Relaxed structures from a DFT study of CH2CO adsorbed on Si-terminated CoSi2(111)

They can include metastable forms and reference structures, such as a clean host or a free molecule. Learned potentials proposed many of the starting structures, and made any amorphous part.

A slab (C2Co36H2OSi72), relaxed in rev-vdW-DF2 with the first 54 atoms held:
113
Lattice="11.3475 0 0 -5.6737 9.8272 0 0 0 27.5" pbc="T T F"
Si 0 2.184 6
Si 3.783 2.184 6
Si 7.565 2.184 6
Si -1.891 5.46 6
Si 1.891 5.46 6
Si 5.674 5.46 6
Si -3.782 8.735 6
Si 0 8.735 6
Si 3.783 8.735 6
Co 1.891 1.092 6.772
Co 5.674 1.092 6.772
Co 9.456 1.092 6.772
Co 0 4.368 6.772
Co 3.783 4.368 6.772
Co 7.565 4.368 6.772
Co -1.891 7.643 6.772
Co 1.891 7.643 6.772
Co 5.674 7.643 6.772
Si 0 0 7.544
Si 3.783 0 7.544
Si 7.565 0 7.544
Si -1.891 3.276 7.544
Si 1.891 3.276 7.544
Si 5.674 3.276 7.544
Si -3.783 6.552 7.544
Si 0 6.552 7.544
Si 3.783 6.552 7.544
Si 1.891 1.092 9.088
Si 5.674 1.092 9.088
Si 9.456 1.092 9.088
Si 0 4.368 9.088
Si 3.783 4.368 9.088
Si 7.565 4.368 9.088
Si -1.891 7.643 9.088
Si 1.891 7.643 9.088
Si 5.674 7.643 9.088
Co 0 0 9.861
Co 3.783 0 9.861
Co 7.565 0 9.861
Co -1.891 3.276 9.861
Co 1.891 3.276 9.861
Co 5.674 3.276 9.861
Co -3.783 6.552 9.861
Co 0 6.552 9.861
Co 3.783 6.552 9.861
Si 0 2.184 10.633
Si 3.783 2.184 10.633
Si 7.565 2.184 10.633
Si -1.891 5.46 10.633
Si 1.891 5.46 10.633
Si 5.674 5.46 10.633
Si -3.782 8.735 10.633
Si 0 8.735 10.633
Si 3.783 8.735 10.633
Si -1.86 3.259 12.189
Si 1.922 3.268 12.195
Si 5.702 3.261 12.191
Si -3.757 6.539 12.19
Si 0.031 6.54 12.186
Si 3.808 6.54 12.184
Si -5.641 9.809 12.193
Si -1.856 9.814 12.192
Si 1.925 9.806 12.194
Co 0.028 2.167 12.937
Co 3.81 2.171 12.938
Co 7.593 2.17 12.936
Co -1.868 5.447 12.937
Co 5.694 5.445 12.94
Co -3.747 8.723 12.932
Co 0.025 8.724 12.942
Co 3.819 8.722 12.943
Co 1.918 5.453 12.956
Si 1.915 1.08 13.71
Si 5.695 1.081 13.713
Si 9.478 1.076 13.715
Si 0.022 4.36 13.685
Si 3.8 4.361 13.707
Si 7.584 4.353 13.699
Si -1.862 7.629 13.712
Si 1.917 7.639 13.714
Si 5.7 7.63 13.7
Si 7.589 2.179 15.244
Si -1.893 5.439 15.246
Si -3.749 8.716 15.243
Si 0.019 2.16 15.251
Si 3.8 2.181 15.252
Si 5.714 5.44 15.252
Si 1.914 5.493 15.278
Si 0.018 8.729 15.262
Si 3.81 8.702 15.272
Co 1.915 1.071 16.013
Co 5.683 1.089 16.021
Co 9.48 1.07 16.023
Co 7.582 4.346 16.008
Co 0.016 4.359 15.968
Co 3.796 4.376 16.007
Co -1.855 7.628 16.021
Co 5.711 7.624 15.993
Co 1.898 7.685 16.073
Si 1.902 3.261 16.642
Si 7.571 0.062 16.674
Si -1.867 3.266 16.678
Si 5.678 3.274 16.688
Si -3.755 6.545 16.685
Si -0.036 6.501 16.733
Si -5.647 9.813 16.682
Si -1.883 9.819 16.692
Si 3.862 6.52 16.79
C 1.87 7.211 17.887
O 0.788 6.597 18.335
C 3.136 7.063 18.582
H 3.675 8.009 18.736
H 3.165 6.393 19.451

A slab (C2Co36H2OSi72), relaxed in rev-vdW-DF2 with the first 54 atoms held:
113
Lattice="11.3475 0 0 -5.6737 9.8272 0 0 0 27.5" pbc="T T F"
Si 0 2.184 6
Si 3.783 2.184 6
Si 7.565 2.184 6
Si -1.891 5.46 6
Si 1.891 5.46 6
Si 5.674 5.46 6
Si -3.782 8.735 6
Si 0 8.735 6
Si 3.783 8.735 6
Co 1.891 1.092 6.772
Co 5.674 1.092 6.772
Co 9.456 1.092 6.772
Co 0 4.368 6.772
Co 3.783 4.368 6.772
Co 7.565 4.368 6.772
Co -1.891 7.643 6.772
Co 1.891 7.643 6.772
Co 5.674 7.643 6.772
Si 0 0 7.544
Si 3.783 0 7.544
Si 7.565 0 7.544
Si -1.891 3.276 7.544
Si 1.891 3.276 7.544
Si 5.674 3.276 7.544
Si -3.783 6.552 7.544
Si 0 6.552 7.544
Si 3.783 6.552 7.544
Si 1.891 1.092 9.088
Si 5.674 1.092 9.088
Si 9.456 1.092 9.088
Si 0 4.368 9.088
Si 3.783 4.368 9.088
Si 7.565 4.368 9.088
Si -1.891 7.643 9.088
Si 1.891 7.643 9.088
Si 5.674 7.643 9.088
Co 0 0 9.861
Co 3.783 0 9.861
Co 7.565 0 9.861
Co -1.891 3.276 9.861
Co 1.891 3.276 9.861
Co 5.674 3.276 9.861
Co -3.783 6.552 9.861
Co 0 6.552 9.861
Co 3.783 6.552 9.861
Si 0 2.184 10.633
Si 3.783 2.184 10.633
Si 7.565 2.184 10.633
Si -1.891 5.46 10.633
Si 1.891 5.46 10.633
Si 5.674 5.46 10.633
Si -3.782 8.735 10.633
Si 0 8.735 10.633
Si 3.783 8.735 10.633
Si -1.872 3.248 12.17
Si 1.922 3.257 12.173
Si 5.704 3.257 12.2
Si -3.766 6.529 12.188
Si 0.03 6.542 12.178
Si 3.825 6.541 12.197
Si -5.653 9.795 12.192
Si -1.863 9.812 12.193
Si 1.921 9.811 12.197
Co 0.015 2.144 12.93
Co -1.888 5.443 12.924
Co 1.938 5.457 12.938
Co -3.76 8.71 12.931
Co 3.807 2.174 12.954
Co 7.591 2.169 12.958
Co 5.703 5.438 12.956
Co 0.026 8.723 12.956
Co 3.799 8.722 12.96
Si 0.023 4.355 13.56
Si 1.907 1.074 13.679
Si 5.698 1.084 13.719
Si 9.475 1.083 13.742
Si 3.8 4.358 13.725
Si 7.589 4.353 13.734
Si -1.872 7.619 13.69
Si 1.906 7.625 13.735
Si 5.688 7.628 13.719
Si -1.863 5.441 15.238
Si -3.762 8.708 15.243
Si 0.039 2.143 15.254
Si 3.825 2.163 15.276
Si 7.588 2.17 15.27
Si 1.922 5.437 15.285
Si 5.711 5.428 15.276
Si 0.026 8.741 15.274
Si 3.788 8.746 15.285
Co 0.045 4.335 15.806
Co 1.934 1.058 15.962
Co 5.711 1.089 16.03
Co 3.803 4.346 16.037
Co -1.865 7.627 15.98
Co 5.683 7.627 16.022
Co 9.486 1.135 16.069
Co 7.638 4.344 16.057
Co 1.885 7.619 16.053
Si 5.702 3.288 16.697
Si -0.028 6.495 16.741
Si 3.795 6.542 16.686
Si -3.764 6.555 16.678
Si -5.646 9.815 16.672
Si -1.878 9.8 16.673
Si 1.925 9.812 16.713
Si 1.901 3.237 16.768
Si -1.802 3.343 16.894
C -0.228 4.25 17.78
O -0.237 5.573 18.204
C 0.828 3.421 18.427
H 0.519 2.401 18.693
H 1.323 3.923 19.268

A slab (C2Co36H2OSi72), relaxed in rev-vdW-DF2 with the first 54 atoms held:
113
Lattice="11.3475 0 0 -5.6737 9.8272 0 0 0 27.5" pbc="T T F"
Si 0 2.184 6
Si 3.783 2.184 6
Si 7.565 2.184 6
Si -1.891 5.46 6
Si 1.891 5.46 6
Si 5.674 5.46 6
Si -3.782 8.735 6
Si 0 8.735 6
Si 3.783 8.735 6
Co 1.891 1.092 6.772
Co 5.674 1.092 6.772
Co 9.456 1.092 6.772
Co 0 4.368 6.772
Co 3.783 4.368 6.772
Co 7.565 4.368 6.772
Co -1.891 7.643 6.772
Co 1.891 7.643 6.772
Co 5.674 7.643 6.772
Si 0 0 7.544
Si 3.783 0 7.544
Si 7.565 0 7.544
Si -1.891 3.276 7.544
Si 1.891 3.276 7.544
Si 5.674 3.276 7.544
Si -3.783 6.552 7.544
Si 0 6.552 7.544
Si 3.783 6.552 7.544
Si 1.891 1.092 9.088
Si 5.674 1.092 9.088
Si 9.456 1.092 9.088
Si 0 4.368 9.088
Si 3.783 4.368 9.088
Si 7.565 4.368 9.088
Si -1.891 7.643 9.088
Si 1.891 7.643 9.088
Si 5.674 7.643 9.088
Co 0 0 9.861
Co 3.783 0 9.861
Co 7.565 0 9.861
Co -1.891 3.276 9.861
Co 1.891 3.276 9.861
Co 5.674 3.276 9.861
Co -3.783 6.552 9.861
Co 0 6.552 9.861
Co 3.783 6.552 9.861
Si 0 2.184 10.633
Si 3.783 2.184 10.633
Si 7.565 2.184 10.633
Si -1.891 5.46 10.633
Si 1.891 5.46 10.633
Si 5.674 5.46 10.633
Si -3.782 8.735 10.633
Si 0 8.735 10.633
Si 3.783 8.735 10.633
Si 0.023 0.004 12.195
Si 5.704 3.25 12.192
Si -1.863 3.256 12.192
Si 1.907 3.261 12.198
Si -3.747 6.538 12.188
Si 0.035 6.531 12.186
Si 3.807 6.539 12.192
Si -1.842 9.807 12.189
Si 1.928 9.81 12.184
Co 3.803 2.163 12.928
Co 7.593 2.16 12.942
Co -1.858 5.442 12.938
Co 1.914 5.444 12.947
Co 5.705 5.44 12.921
Co -3.749 8.736 12.921
Co 3.809 8.732 12.945
Co 0.012 2.185 12.972
Co 0.052 8.714 12.954
Si 1.905 1.09 13.715
Si 5.692 1.075 13.703
Si 7.594 4.349 13.699
Si 3.803 4.353 13.698
Si -1.859 7.637 13.666
Si 1.927 7.626 13.74
Si 5.7 7.636 13.671
Si 9.468 1.081 13.755
Si 0.022 4.374 13.759
Si 3.794 2.16 15.243
Si 5.738 5.415 15.217
Si -3.768 8.751 15.233
Si -0.031 2.201 15.301
Si 7.574 2.179 15.25
Si -1.881 5.443 15.255
Si 1.923 5.431 15.265
Si 0.073 8.697 15.258
Si 3.823 8.742 15.251
Co -1.887 7.643 15.932
Co 1.874 1.109 16.02
Co 5.683 1.066 15.995
Co 3.819 4.331 15.996
Co 7.594 4.341 16.012
Co 5.718 7.626 15.954
Co 9.408 1.05 16.093
Co 0.02 4.426 16.097
Co 2.022 7.571 16.094
Si 3.917 6.473 16.616
Si -1.905 9.826 16.646
Si 5.689 3.25 16.685
Si -1.869 3.271 16.738
Si 1.91 3.281 16.71
Si -3.756 6.551 16.66
Si 5.681 9.806 16.687
Si -0.065 6.653 16.838
Si 7.458 0.029 16.914
C 1.524 8.205 17.9
C 2.729 7.454 18.175
O 0.331 7.607 18.268
H 3.605 8.069 18.428
H 2.578 6.576 18.817
